Relaxed structures from a DFT study of the (31-43) twin boundary in hcp Ti

They can include metastable forms and reference structures, such as a clean host or a free molecule. Learned potentials proposed many of the starting structures, and made any amorphous part.

One form of the boundary (Ti80), relaxed in r2SCAN:
80
Lattice="5.4893 0 0 1.5642 9.8302 0 0 0 25.9844" pbc="T T T"
Ti 5.478 2.227 0.201
Ti 1.985 4.273 0.294
Ti 4.697 4.895 0.947
Ti 1.156 6.994 1.109
Ti 3.935 7.751 1.475
Ti 4.319 0.02 1.637
Ti 1.542 0.642 2.289
Ti 3.538 2.688 2.383
Ti 0.8 3.371 2.763
Ti 2.76 5.514 2.864
Ti 5.444 6.144 3.646
Ti 1.966 8.158 3.564
Ti 4.676 8.859 3.979
Ti 5.045 1.134 4.329
Ti 4.461 3.822 4.84
Ti 2.309 1.853 4.873
Ti 1.721 4.549 5.234
Ti 3.186 6.73 5.871
Ti 5.973 7.704 5.944
Ti 2.776 9.353 6.071
Ti 4.139 0.617 7.038
Ti 5.257 5.395 7.049
Ti 0.616 2.704 7.106
Ti 3.334 3.375 7.238
Ti 1.371 8.291 8.337
Ti 1.73 0.48 8.527
Ti 2.176 5.533 8.538
Ti 4.143 7.62 8.47
Ti 4.738 4.438 9.505
Ti 2.446 2.789 9.631
Ti 5.149 1.815 9.705
Ti 5.247 9.464 10.342
Ti 5.835 6.768 10.703
Ti 2.498 8.737 10.736
Ti 3.083 6.049 11.247
Ti 1.15 3.943 11.597
Ti 1.917 1.229 11.93
Ti 3.929 3.243 12.012
Ti 4.723 0.599 12.712
Ti 4.327 8.286 12.813
Ti 1.575 7.604 13.193
Ti 5.068 5.557 13.287
Ti 2.357 4.935 13.939
Ti 5.898 2.836 14.101
Ti 3.118 2.079 14.467
Ti 2.734 9.81 14.629
Ti 5.512 9.188 15.281
Ti 3.516 7.142 15.375
Ti 6.253 6.459 15.755
Ti 4.293 4.316 15.856
Ti 5.087 1.672 16.556
Ti 1.609 3.686 16.638
Ti 2.377 0.972 16.971
Ti 2.008 8.696 17.321
Ti 2.593 6.008 17.832
Ti 4.745 7.977 17.865
Ti 5.333 5.281 18.226
Ti 1.08 2.126 18.937
Ti 3.867 3.1 18.863
Ti 4.278 0.477 19.063
Ti 1.797 4.435 20.041
Ti 2.915 9.213 20.03
Ti 6.437 7.126 20.098
Ti 3.72 6.455 20.231
Ti 5.682 1.54 21.33
Ti 2.91 2.211 21.462
Ti 4.877 4.298 21.531
Ti 5.323 9.351 21.519
Ti 2.315 5.392 22.497
Ti 4.607 7.041 22.624
Ti 1.905 8.016 22.697
Ti 1.806 0.366 23.334
Ti 4.555 1.093 23.728
Ti 1.218 3.062 23.695
Ti 3.971 3.781 24.239
Ti 5.904 5.887 24.589
Ti 5.136 8.601 24.922
Ti 3.125 6.587 25.004
Ti 2.33 9.231 25.704
Ti 2.726 1.544 25.805

One form of the boundary (Ti80), relaxed in r2SCAN:
80
Lattice="5.4893 0 0 1.5642 9.8302 0 0 0 25.9841" pbc="T T T"
Ti 3.929 3.242 0.322
Ti 1.915 1.229 0.405
Ti 1.15 3.943 0.735
Ti 3.083 6.049 1.088
Ti 5.838 6.769 1.629
Ti 2.498 8.737 1.599
Ti 5.249 9.465 1.991
Ti 5.149 1.816 2.633
Ti 2.446 2.79 2.703
Ti 4.736 4.44 2.828
Ti 1.732 0.478 3.806
Ti 2.175 5.533 3.795
Ti 4.142 7.617 3.861
Ti 1.371 8.291 3.997
Ti 3.334 3.376 5.095
Ti 0.615 2.702 5.231
Ti 4.137 0.618 5.297
Ti 5.258 5.393 5.286
Ti 2.774 9.355 6.264
Ti 5.973 7.706 6.389
Ti 3.186 6.732 6.459
Ti 1.722 4.549 7.101
Ti 2.311 1.853 7.463
Ti 4.461 3.822 7.493
Ti 5.046 1.134 8.004
Ti 4.677 8.859 8.357
Ti 5.442 6.144 8.687
Ti 1.967 8.157 8.77
Ti 2.76 5.514 9.471
Ti 0.801 3.371 9.572
Ti 1.542 0.641 10.044
Ti 3.538 2.689 9.951
Ti 4.319 0.021 10.696
Ti 3.936 7.751 10.86
Ti 1.155 6.994 11.225
Ti 4.697 4.894 11.388
Ti 1.985 4.274 12.04
Ti 5.478 2.227 12.133
Ti 2.726 1.544 12.512
Ti 2.331 9.231 12.613
Ti 3.124 6.589 13.315
Ti 5.138 8.601 13.397
Ti 5.903 5.887 13.727
Ti 3.971 3.781 14.08
Ti 4.555 1.093 14.591
Ti 1.216 3.062 14.622
Ti 1.805 0.366 14.983
Ti 1.905 8.014 15.625
Ti 4.608 7.04 15.695
Ti 2.317 5.39 15.82
Ti 4.879 4.297 16.787
Ti 5.322 9.352 16.798
Ti 2.911 2.213 16.853
Ti 5.683 1.539 16.989
Ti 3.72 6.454 18.087
Ti 6.438 7.128 18.223
Ti 1.795 4.437 18.278
Ti 2.916 9.212 18.289
Ti 4.28 0.475 19.256
Ti 1.081 2.125 19.381
Ti 3.868 3.099 19.451
Ti 5.332 5.281 20.093
Ti 2.593 6.009 20.485
Ti 4.743 7.977 20.455
Ti 2.008 8.696 20.996
Ti 2.376 0.972 21.349
Ti 1.611 3.686 21.679
Ti 5.087 1.674 21.762
Ti 4.294 4.316 22.463
Ti 6.253 6.459 22.564
Ti 3.516 7.142 22.943
Ti 5.512 9.189 23.036
Ti 2.734 9.809 23.689
Ti 3.118 2.079 23.852
Ti 5.898 2.836 24.217
Ti 2.356 4.936 24.38
Ti 5.068 5.556 25.032
Ti 1.575 7.604 25.125
Ti 4.327 8.286 25.505
Ti 4.722 0.599 25.605

One form of the boundary (Ti80), relaxed in r2SCAN:
80
Lattice="5.4893 0 0 1.5642 9.8302 0 0 0 26.0149" pbc="T T T"
Ti 4.129 4.116 0.249
Ti 6.058 6.291 0.483
Ti 3.304 6.949 0.933
Ti 5.363 9.002 0.963
Ti 2.604 9.605 1.516
Ti 2.876 1.953 1.882
Ti 5.647 2.645 2.141
Ti 2.167 4.721 2.212
Ti 4.867 5.261 2.865
Ti 1.379 7.401 3.16
Ti 4.6 0.403 3.433
Ti 4.112 8.207 3.361
Ti 3.779 2.911 4.412
Ti 1.006 3.876 4.475
Ti 1.691 1.06 4.564
Ti 3.157 5.949 4.933
Ti 2.504 8.405 5.624
Ti 5.254 9.143 5.682
Ti 5.898 6.468 5.773
Ti 5.116 1.553 6.63
Ti 4.472 4.228 6.721
Ti 1.722 3.49 6.779
Ti 2.374 1.034 7.47
Ti 2.473 5.975 7.838
Ti 1.788 8.791 7.928
Ti 4.561 7.827 7.991
Ti 3.33 3.292 9.042
Ti 5.382 5.318 8.969
Ti 0.597 2.486 9.243
Ti 4.085 0.346 9.538
Ti 2.949 9.636 10.191
Ti 6.429 7.56 10.261
Ti 3.659 6.868 10.521
Ti 1.822 4.69 10.886
Ti 4.581 4.087 11.44
Ti 2.522 2.034 11.47
Ti 5.276 1.376 11.92
Ti 4.911 9.031 12.153
Ti 5.639 6.362 12.717
Ti 2.197 8.384 12.694
Ti 2.924 5.714 13.257
Ti 0.996 3.539 13.49
Ti 3.75 2.881 13.94
Ti 1.691 0.828 13.97
Ti 4.449 0.225 14.524
Ti 4.177 7.877 14.889
Ti 1.407 7.185 15.149
Ti 4.886 5.109 15.219
Ti 2.187 4.569 15.873
Ti 5.674 2.429 16.167
Ti 2.941 1.623 16.368
Ti 2.454 9.427 16.441
Ti 3.275 6.919 17.419
Ti 6.047 5.954 17.482
Ti 5.363 8.771 17.572
Ti 3.897 3.881 17.94
Ti 4.55 1.426 18.631
Ti 1.8 0.687 18.689
Ti 1.156 3.362 18.781
Ti 1.938 8.277 19.637
Ti 2.582 5.602 19.729
Ti 5.332 6.341 19.786
Ti 4.679 8.796 20.477
Ti 4.58 3.856 20.846
Ti 5.265 1.039 20.935
Ti 2.493 2.004 20.998
Ti 1.672 4.512 21.977
Ti 3.723 6.538 22.049
Ti 6.456 7.344 22.25
Ti 2.969 9.485 22.545
Ti 4.104 0.194 23.198
Ti 0.624 2.27 23.269
Ti 3.395 2.962 23.529
Ti 5.231 5.14 23.894
Ti 2.473 5.743 24.448
Ti 4.532 7.796 24.477
Ti 1.778 8.455 24.927
Ti 2.142 0.799 25.161
Ti 4.857 1.447 25.701
Ti 1.415 3.468 25.724

One form of the boundary (Ti84), relaxed in r2SCAN:
84
Lattice="5.4893 0 0 1.5642 9.8302 0 0 0 27.3536" pbc="T T T"
Ti 4.375 5.572 0.079
Ti 1.636 6.306 0.505
Ti 3.455 8.44 0.769
Ti 6.205 9.173 1.194
Ti 1.245 1.347 1.304
Ti 3.938 2.026 1.915
Ti 5.875 4.117 2.071
Ti 3.127 4.785 2.475
Ti 5.128 6.893 2.477
Ti 2.285 7.532 3.345
Ti 4.318 9.533 3.282
Ti 5.463 0.427 3.647
Ti 1.918 2.509 3.945
Ti 4.647 3.245 4.563
Ti 1.338 5.189 4.561
Ti 4.087 5.96 4.892
Ti 5.537 8.125 5.577
Ti 2.828 9.114 5.635
Ti 3.579 0.92 5.763
Ti 1.016 2.051 6.691
Ti 2.147 6.801 6.736
Ti 2.978 4.119 6.803
Ti 5.684 4.806 6.931
Ti 3.721 9.721 8.02
Ti 6.505 9.034 8.147
Ti 4.11 1.886 8.214
Ti 4.543 6.966 8.259
Ti 1.616 5.835 9.188
Ti 4.79 4.199 9.316
Ti 2.01 3.21 9.373
Ti 0.561 1.045 10.058
Ti 3.3 0.274 10.39
Ti 2.685 8.16 10.388
Ti 5.445 7.424 11.006
Ti 3.5 5.342 11.303
Ti 4.247 2.617 11.605
Ti 0.792 4.618 11.669
Ti 1.601 1.977 12.473
Ti 6.654 9.7 12.476
Ti 3.913 9.032 12.88
Ti 1.976 6.941 13.035
Ti 4.771 6.262 13.647
Ti 2.678 4.258 13.756
Ti 5.417 3.525 14.181
Ti 3.599 1.39 14.446
Ti 0.848 0.657 14.871
Ti 5.809 8.483 14.98
Ti 3.115 7.805 15.592
Ti 1.178 5.713 15.747
Ti 1.926 2.938 16.154
Ti 3.927 5.045 16.152
Ti 2.735 0.297 16.959
Ti 4.769 2.298 17.022
Ti 1.591 9.403 17.324
Ti 5.135 7.321 17.622
Ti 5.716 4.641 18.238
Ti 2.406 6.586 18.239
Ti 2.966 3.87 18.569
Ti 4.226 0.716 19.312
Ti 1.517 1.705 19.254
Ti 3.475 8.911 19.439
Ti 4.906 3.029 20.413
Ti 6.037 7.779 20.368
Ti 4.075 5.712 20.48
Ti 1.37 5.024 20.608
Ti 3.333 0.109 21.697
Ti 0.549 0.796 21.824
Ti 2.51 2.864 21.936
Ti 2.944 7.944 21.891
Ti 5.437 3.995 22.865
Ti 2.263 5.631 22.992
Ti 5.043 6.621 23.05
Ti 6.493 8.785 23.735
Ti 4.369 1.671 24.065
Ti 3.753 9.556 24.066
Ti 1.609 2.406 24.683
Ti 3.553 4.488 24.98
Ti 6.262 5.212 25.345
Ti 2.806 7.213 25.282
Ti 0.4 0.13 26.153
Ti 5.453 7.853 26.15
Ti 3.141 0.798 26.557
Ti 5.078 2.89 26.712
Ti 2.282 3.568 27.324

The cleaved cell (Ti80, net moment 7.3 μB), relaxed in r2SCAN:
80
Lattice="5.4893 0 0 1.5642 9.8302 0 0 0 38.9844" pbc="T T F"
Ti 5.701 5.594 6.994
Ti 3.394 3.78 7.093
Ti 0.718 2.99 7.619
Ti 4.146 0.934 7.651
Ti 1.524 0.211 8.225
Ti 6.556 7.979 8.352
Ti 3.911 7.265 8.711
Ti 1.987 5.185 8.927
Ti 4.732 4.569 9.385
Ti 2.774 2.47 9.497
Ti 5.499 1.737 10
Ti 5.108 9.506 10.132
Ti 2.387 8.791 10.662
Ti 5.832 6.805 10.799
Ti 3.113 6.085 11.315
Ti 1.145 3.986 11.454
Ti 3.897 3.318 11.987
Ti 1.931 1.227 12.064
Ti 4.689 0.579 12.6
Ti 4.307 8.299 12.773
Ti 1.581 7.636 13.249
Ti 5.062 5.573 13.33
Ti 2.319 4.921 13.897
Ti 5.898 2.811 14.049
Ti 3.139 2.091 14.493
Ti 1.135 0.022 14.625
Ti 5.477 9.208 15.249
Ti 3.521 7.134 15.372
Ti 4.284 4.337 15.833
Ti 6.259 6.463 15.763
Ti 5.094 1.67 16.555
Ti 1.597 3.696 16.622
Ti 2.378 0.974 16.975
Ti 1.99 8.716 17.285
Ti 2.573 6.03 17.857
Ti 4.744 7.97 17.872
Ti 5.322 5.284 18.211
Ti 3.831 3.115 18.781
Ti 1.058 2.132 18.93
Ti 4.225 0.471 19.068
Ti 1.772 4.433 20.041
Ti 2.953 9.167 20.017
Ti 6.433 7.13 20.125
Ti 3.74 6.389 20.247
Ti 5.71 1.477 21.328
Ti 2.902 2.195 21.418
Ti 5.32 9.334 21.542
Ti 4.892 4.234 21.566
Ti 2.276 5.382 22.512
Ti 4.607 7.024 22.644
Ti 1.898 8.014 22.756
Ti 1.801 0.359 23.359
Ti 4.544 1.131 23.705
Ti 1.24 3.047 23.702
Ti 3.976 3.811 24.298
Ti 5.914 5.886 24.624
Ti 5.153 8.613 24.936
Ti 3.143 6.586 25.021
Ti 2.351 9.25 25.747
Ti 2.744 1.554 25.813
Ti 5.488 2.199 26.18
Ti 1.947 4.275 26.33
Ti 4.65 4.915 26.967
Ti 1.172 6.993 27.086
Ti 3.939 7.723 27.496
Ti 5.843 9.824 27.663
Ti 1.501 0.712 28.237
Ti 3.604 2.655 28.373
Ti 0.828 3.403 28.852
Ti 2.757 5.48 29.009
Ti 5.514 6.191 29.528
Ti 2.004 8.275 29.6
Ti 4.753 8.903 30.056
Ti 5.102 1.17 30.326
Ti 2.262 1.876 30.666
Ti 4.279 3.936 30.765
Ti 1.415 4.651 31.352
Ti 3.468 6.716 31.402
Ti 6.148 7.523 31.905
Ti 2.971 9.319 31.991

The cleaved cell (Ti80, net moment 0.7 μB), relaxed in r2SCAN:
80
Lattice="5.4893 0 0 1.5642 9.8302 0 0 0 38.9844" pbc="T T F"
Ti 5.243 9.799 6.915
Ti 5.763 6.889 7.292
Ti 2.462 8.754 7.322
Ti 3.082 6.068 7.878
Ti 1.116 3.96 7.989
Ti 3.876 3.213 8.495
Ti 1.928 1.214 8.616
Ti 4.719 0.663 9.188
Ti 4.383 8.329 9.214
Ti 5.161 5.582 9.717
Ti 1.626 7.653 9.68
Ti 2.402 4.887 10.316
Ti 5.895 2.899 10.506
Ti 3.151 2.093 11.006
Ti 1.148 0.027 11.128
Ti 5.496 9.187 11.739
Ti 3.552 7.126 11.825
Ti 6.29 6.439 12.207
Ti 4.287 4.345 12.318
Ti 5.134 1.653 13.011
Ti 1.615 3.706 13.092
Ti 2.418 0.973 13.485
Ti 2.028 8.714 13.747
Ti 2.599 6.035 14.327
Ti 4.787 7.952 14.336
Ti 5.356 5.284 14.685
Ti 3.852 3.112 15.218
Ti 1.079 2.141 15.403
Ti 4.25 0.471 15.553
Ti 1.811 4.434 16.509
Ti 2.987 9.166 16.485
Ti 6.472 7.12 16.606
Ti 3.78 6.388 16.718
Ti 0.252 1.463 17.802
Ti 2.934 2.184 17.88
Ti 4.927 4.223 18.034
Ti 5.359 9.319 18.011
Ti 2.309 5.37 18.979
Ti 4.636 7.021 19.115
Ti 1.922 8.005 19.261
Ti 1.843 0.355 19.824
Ti 4.581 1.109 20.187
Ti 1.274 3.034 20.169
Ti 4.007 3.785 20.761
Ti 5.955 5.868 21.075
Ti 5.181 8.598 21.413
Ti 3.184 6.565 21.497
Ti 2.376 9.239 22.21
Ti 2.783 1.538 22.283
Ti 5.533 2.201 22.664
Ti 1.998 4.267 22.793
Ti 4.711 4.909 23.424
Ti 1.223 6.997 23.543
Ti 3.985 7.72 23.986
Ti 5.892 9.828 24.137
Ti 1.573 0.658 24.712
Ti 3.604 2.683 24.806
Ti 0.847 3.374 25.293
Ti 2.789 5.498 25.416
Ti 5.524 6.135 25.985
Ti 2.004 8.241 26.037
Ti 4.73 8.883 26.569
Ti 5.121 1.149 26.775
Ti 2.379 1.826 27.269
Ti 4.348 3.898 27.32
Ti 1.59 4.574 27.859
Ti 3.56 6.668 27.978
Ti 6.289 7.429 28.515
Ti 2.855 9.389 28.672
Ti 4.045 0.256 29.284
Ti 0.447 2.385 29.352
Ti 3.224 3.017 29.824
Ti 5.139 5.203 29.797
Ti 2.372 5.72 30.36
Ti 4.29 7.737 30.548
Ti 1.553 8.49 31.006
Ti 1.939 0.756 31.094
Ti 4.605 1.549 31.733
Ti 1.32 3.443 31.711
Ti 4.111 4.477 32.07

One form of the boundary (Ti80, net moment 7.5 μB), relaxed in r2SCAN:
80
Lattice="5.4893 0 0 1.5642 9.8302 0 0 0 26.0021" pbc="T T T"
Ti 5.474 2.224 0.199
Ti 1.985 4.27 0.299
Ti 4.697 4.893 0.945
Ti 1.157 6.994 1.114
Ti 3.934 7.752 1.475
Ti 4.319 0.022 1.644
Ti 1.542 0.645 2.289
Ti 3.542 2.691 2.389
Ti 0.798 3.369 2.763
Ti 2.765 5.512 2.862
Ti 1.96 8.162 3.565
Ti 5.442 6.143 3.659
Ti 4.67 8.852 3.976
Ti 5.052 1.124 4.333
Ti 2.306 1.868 4.869
Ti 4.48 3.809 4.858
Ti 1.731 4.553 5.235
Ti 3.195 6.739 5.845
Ti 5.978 7.717 5.95
Ti 2.826 9.371 6.074
Ti 4.11 0.635 7.033
Ti 0.63 2.699 7.121
Ti 5.272 5.399 7.05
Ti 3.322 3.409 7.244
Ti 1.36 8.324 8.346
Ti 1.746 0.484 8.54
Ti 4.157 7.614 8.469
Ti 2.148 5.551 8.557
Ti 4.789 4.455 9.516
Ti 2.451 2.802 9.639
Ti 5.158 1.824 9.745
Ti 5.258 9.468 10.354
Ti 5.833 6.783 10.721
Ti 2.517 8.724 10.732
Ti 3.09 6.039 11.256
Ti 1.143 3.937 11.614
Ti 1.915 1.228 11.931
Ti 3.922 3.247 12.024
Ti 4.728 0.597 12.727
Ti 4.324 8.284 12.827
Ti 1.579 7.606 13.2
Ti 5.068 5.56 13.301
Ti 2.357 4.937 13.946
Ti 5.896 2.836 14.115
Ti 3.12 2.079 14.476
Ti 2.734 9.808 14.645
Ti 5.512 9.185 15.29
Ti 3.512 7.139 15.39
Ti 6.256 6.462 15.764
Ti 4.288 4.318 15.863
Ti 5.094 1.668 16.566
Ti 1.612 3.687 16.66
Ti 2.384 0.978 16.977
Ti 2.001 8.706 17.334
Ti 2.573 6.021 17.859
Ti 4.748 7.962 17.87
Ti 5.323 5.277 18.237
Ti 3.859 3.091 18.846
Ti 1.075 2.113 18.951
Ti 4.227 0.46 19.075
Ti 2.943 9.195 20.034
Ti 1.781 4.431 20.051
Ti 6.424 7.132 20.122
Ti 3.731 6.421 20.245
Ti 5.694 1.506 21.347
Ti 2.897 2.217 21.47
Ti 5.308 9.346 21.541
Ti 4.906 4.28 21.558
Ti 2.265 5.375 22.517
Ti 4.602 7.028 22.64
Ti 1.896 8.007 22.746
Ti 1.796 0.362 23.355
Ti 4.536 1.106 23.733
Ti 1.221 3.047 23.722
Ti 3.964 3.791 24.258
Ti 5.911 5.893 24.615
Ti 5.138 8.602 24.932
Ti 3.131 6.583 25.025
Ti 2.326 9.233 25.728
Ti 2.729 1.546 25.828

One form of the boundary (Ti80, net moment 4.2 μB), relaxed in r2SCAN:
80
Lattice="5.4893 0 0 1.5642 9.8302 0 0 0 26.0141" pbc="T T T"
Ti 4.134 4.115 0.237
Ti 6.054 6.291 0.484
Ti 3.304 6.949 0.927
Ti 5.363 9.004 0.968
Ti 2.606 9.602 1.536
Ti 2.89 1.961 1.886
Ti 5.65 2.636 2.147
Ti 2.169 4.718 2.2
Ti 4.865 5.241 2.859
Ti 1.384 7.377 3.158
Ti 4.112 8.178 3.35
Ti 4.599 0.397 3.446
Ti 3.805 2.906 4.432
Ti 1.041 3.909 4.471
Ti 1.686 1.086 4.557
Ti 3.186 5.96 4.94
Ti 2.519 8.42 5.605
Ti 5.278 9.162 5.679
Ti 5.929 6.472 5.768
Ti 5.147 1.556 6.638
Ti 4.496 4.247 6.726
Ti 1.737 3.505 6.801
Ti 2.404 1.045 7.465
Ti 2.468 6.002 7.849
Ti 1.823 8.824 7.934
Ti 4.587 7.821 7.973
Ti 5.381 5.312 8.96
Ti 3.33 3.263 9.056
Ti 0.602 2.462 9.248
Ti 4.083 0.326 9.546
Ti 2.951 9.634 10.206
Ti 6.432 7.551 10.258
Ti 3.672 6.876 10.52
Ti 1.824 4.686 10.869
Ti 4.581 4.089 11.437
Ti 2.522 2.034 11.479
Ti 5.272 1.376 11.922
Ti 4.916 9.03 12.168
Ti 5.637 6.362 12.718
Ti 2.198 8.384 12.695
Ti 2.92 5.715 13.244
Ti 1 3.539 13.491
Ti 3.75 2.881 13.934
Ti 1.69 0.826 13.976
Ti 4.447 0.229 14.543
Ti 4.164 7.869 14.893
Ti 4.884 5.112 15.207
Ti 1.404 7.194 15.154
Ti 2.188 4.589 15.866
Ti 5.67 2.453 16.165
Ti 2.941 1.652 16.357
Ti 2.455 9.434 16.453
Ti 3.249 6.924 17.439
Ti 6.013 5.921 17.478
Ti 5.367 8.744 17.564
Ti 3.868 3.87 17.947
Ti 4.534 1.41 18.612
Ti 1.776 0.668 18.686
Ti 1.124 3.359 18.775
Ti 1.906 8.274 19.645
Ti 2.558 5.583 19.733
Ti 5.316 6.326 19.808
Ti 4.65 8.785 20.472
Ti 5.231 1.006 20.941
Ti 4.585 3.829 20.856
Ti 2.466 2.009 20.98
Ti 1.672 4.519 21.967
Ti 3.724 6.567 22.063
Ti 6.452 7.368 22.255
Ti 2.97 9.505 22.553
Ti 4.102 0.197 23.213
Ti 0.622 2.279 23.266
Ti 3.382 2.954 23.527
Ti 5.229 5.144 23.876
Ti 2.472 5.741 24.444
Ti 4.532 7.796 24.486
Ti 1.782 8.454 24.929
Ti 2.138 0.8 25.175
Ti 4.855 1.447 25.702
Ti 1.416 3.469 25.725

One form of the boundary (Ti84, net moment 7.9 μB), relaxed in r2SCAN:
84
Lattice="5.4893 0 0 1.5642 9.8302 0 0 0 27.4107" pbc="T T T"
Ti 4.39 5.564 0.085
Ti 1.649 6.307 0.487
Ti 3.441 8.439 0.793
Ti 6.19 9.182 1.195
Ti 1.249 1.344 1.305
Ti 3.942 2.033 1.918
Ti 5.879 4.129 2.084
Ti 3.121 4.802 2.471
Ti 5.139 6.889 2.466
Ti 4.318 9.531 3.295
Ti 2.268 7.536 3.392
Ti 5.46 0.424 3.641
Ti 1.926 2.504 3.936
Ti 4.648 3.271 4.563
Ti 1.369 5.172 4.601
Ti 4.104 5.975 4.887
Ti 5.547 8.138 5.572
Ti 2.831 9.141 5.653
Ti 3.634 0.945 5.768
Ti 1.009 2.091 6.669
Ti 3.005 4.117 6.832
Ti 2.192 6.812 6.756
Ti 5.686 4.864 6.951
Ti 3.723 9.779 8.034
Ti 4.154 1.897 8.229
Ti 6.532 9.032 8.153
Ti 4.536 7.007 8.316
Ti 1.672 5.86 9.217
Ti 4.793 4.226 9.332
Ti 2.02 3.222 9.414
Ti 0.578 1.06 10.098
Ti 3.332 0.257 10.384
Ti 2.686 8.186 10.423
Ti 5.453 7.419 11.049
Ti 3.497 5.339 11.344
Ti 4.231 2.62 11.593
Ti 0.791 4.616 11.691
Ti 1.612 1.974 12.519
Ti 6.648 9.717 12.514
Ti 3.917 9.045 12.901
Ti 1.98 6.948 13.068
Ti 4.776 6.259 13.681
Ti 2.663 4.266 13.791
Ti 5.404 3.523 14.192
Ti 3.612 1.392 14.499
Ti 0.863 0.649 14.9
Ti 5.804 8.487 15.01
Ti 3.111 7.797 15.623
Ti 1.174 5.701 15.789
Ti 1.915 2.941 16.171
Ti 3.932 5.028 16.177
Ti 2.736 0.299 17
Ti 4.785 2.295 17.098
Ti 1.594 9.406 17.346
Ti 5.127 7.327 17.642
Ti 5.684 4.658 18.306
Ti 2.405 6.559 18.268
Ti 2.949 3.855 18.592
Ti 1.507 1.693 19.277
Ti 4.223 0.689 19.358
Ti 3.419 8.885 19.473
Ti 6.045 7.739 20.375
Ti 4.862 3.018 20.461
Ti 4.048 5.713 20.537
Ti 1.368 4.967 20.656
Ti 3.33 0.051 21.74
Ti 0.522 0.798 21.859
Ti 2.899 7.933 21.935
Ti 2.518 2.824 22.021
Ti 5.382 3.97 22.923
Ti 2.26 5.604 23.038
Ti 5.034 6.608 23.119
Ti 6.476 8.771 23.804
Ti 4.368 1.644 24.128
Ti 3.722 9.573 24.09
Ti 1.601 2.411 24.754
Ti 3.556 4.491 25.049
Ti 2.823 7.21 25.298
Ti 6.262 5.214 25.396
Ti 0.406 0.113 26.219
Ti 5.442 7.856 26.225
Ti 3.137 0.786 26.607
Ti 5.074 2.882 26.773
Ti 2.277 3.571 27.386

The cleaved cell (Ti80, net moment 1.5 μB), relaxed in r2SCAN:
80
Lattice="5.4893 0 0 1.5642 9.8302 0 0 0 39.002" pbc="T T F"
Ti 4.998 4.4 6.989
Ti 2.648 2.667 7.11
Ti 5.487 1.802 7.586
Ti 4.936 9.587 7.63
Ti 2.33 8.85 8.228
Ti 5.766 6.788 8.336
Ti 3.139 6.079 8.626
Ti 1.228 3.967 8.965
Ti 3.982 3.379 9.399
Ti 1.995 1.28 9.475
Ti 4.74 0.583 9.972
Ti 4.362 8.322 10.132
Ti 1.652 7.577 10.615
Ti 5.018 5.65 10.762
Ti 2.315 4.927 11.329
Ti 5.906 2.817 11.513
Ti 3.15 2.093 11.904
Ti 1.12 0.009 12.026
Ti 5.475 9.208 12.657
Ti 3.525 7.129 12.822
Ti 4.313 4.348 13.24
Ti 6.274 6.486 13.181
Ti 5.104 1.695 13.99
Ti 1.645 3.71 14.086
Ti 2.392 0.988 14.356
Ti 2.006 8.748 14.7
Ti 2.567 6.069 15.297
Ti 4.76 7.983 15.288
Ti 5.315 5.29 15.628
Ti 3.893 3.106 16.301
Ti 1.106 2.099 16.36
Ti 4.22 0.483 16.49
Ti 2.92 9.176 17.43
Ti 1.765 4.432 17.452
Ti 6.416 7.124 17.552
Ti 3.735 6.411 17.661
Ti 5.689 1.506 18.753
Ti 2.895 2.229 18.896
Ti 5.292 9.356 18.94
Ti 4.907 4.286 18.994
Ti 2.258 5.37 19.927
Ti 4.582 7.048 20.053
Ti 1.869 8.01 20.172
Ti 1.785 0.355 20.772
Ti 4.527 1.1 21.139
Ti 1.208 3.048 21.139
Ti 3.946 3.791 21.702
Ti 5.899 5.891 22.022
Ti 3.121 6.582 22.427
Ti 5.127 8.599 22.358
Ti 2.721 1.538 23.227
Ti 2.315 9.234 23.153
Ti 5.474 2.208 23.623
Ti 1.943 4.285 23.738
Ti 4.652 4.926 24.364
Ti 1.175 6.989 24.504
Ti 3.932 7.712 24.935
Ti 5.841 9.827 25.09
Ti 1.527 0.644 25.661
Ti 3.537 2.711 25.744
Ti 0.773 3.375 26.21
Ti 2.722 5.484 26.4
Ti 5.449 6.122 26.931
Ti 1.933 8.224 27.001
Ti 4.659 8.882 27.528
Ti 5.07 1.157 27.673
Ti 2.293 1.884 28.192
Ti 4.351 3.856 28.336
Ti 1.581 4.564 28.867
Ti 3.545 6.642 29.004
Ti 6.297 7.363 29.484
Ti 2.768 9.477 29.605
Ti 3.938 0.221 30.032
Ti 5.854 2.319 30.309
Ti 2.998 3.038 30.642
Ti 5.058 5.103 30.761
Ti 2.173 5.846 31.35
Ti 4.286 7.875 31.378
Ti 1.438 8.732 31.877
Ti 2.242 0.649 32.014
